Relaxed structures: P-3m1 Sm2O2S(0001) on Fd-3m Ge(111)

1 cell of Sm2O2S(0001) on 1 of Ge(111), with [1-210] along [10-1]; the film is strained by +2.8% and +2.8% in the plane and −1.8% along its normal. The learned potential PET-MAD placed the film on the substrate, for up to three pairs of terminations. DFT then relaxed up to 6 Å on each side of the interface, with the rest of the substrate held and the rest of the film rigid, and the same atoms of each slab alone.

The interface (14 Ge, 1 H, 6 O, 3 S and 6 Sm atoms), relaxed in r2SCAN+rVV10:
30
Lattice="4.0008 0 0 -2.0004 3.4648 0 0 0 56" pbc="T T F"
H 2.011 1.156 7.281
Ge 2.009 1.157 8.823
Ge 0.008 2.312 9.602
Ge 0.007 2.311 12.047
Ge 0.007 0.001 12.869
Ge 0 0 15.318
Ge 2 1.155 16.135
Ge 2 1.155 18.585
Ge 0 2.31 19.402
Ge 0 2.31 21.852
Ge 0 0 22.668
Ge 2.002 3.46 25.119
Ge 1.995 1.153 25.911
Ge 2.007 1.144 28.362
Ge 0 2.303 28.947
O -0.001 2.312 30.841
Sm 2.005 1.153 31.499
S 0.002 0.001 33.248
Sm -0.004 2.314 35.127
O 2 1.157 35.699
O -0.001 2.312 37.392
Sm 2 1.157 37.979
S -0.001 0.002 39.844
Sm -0.001 2.312 41.708
O 2 1.157 42.296
O -0.001 2.312 43.988
Sm 2 1.151 44.511
S 1.998 3.464 46.32
Sm 0.001 2.309 48.139
O 2.001 1.155 48.662

The strained slab of P-3m1 Sm2O2S(0001) alone (6 O, 3 S and 6 Sm atoms), relaxed in r2SCAN+rVV10:
15
Lattice="4.0008 0 0 -2.0004 3.4648 0 0 0 30.72" pbc="T T F"
O -0.009 2.338 6.387
Sm 1.992 1.183 6.936
S -0.009 0.029 8.79
Sm -0.009 2.339 10.633
O 1.992 1.184 11.216
O -0.009 2.339 12.909
Sm 1.992 1.184 13.496
S -0.009 0.029 15.361
Sm -0.009 2.339 17.225
O 1.992 1.184 17.813
O -0.009 2.339 19.505
Sm 1.992 1.177 20.028
S -0.011 0.026 21.838
Sm -0.007 2.336 23.657
O 1.993 1.181 24.179
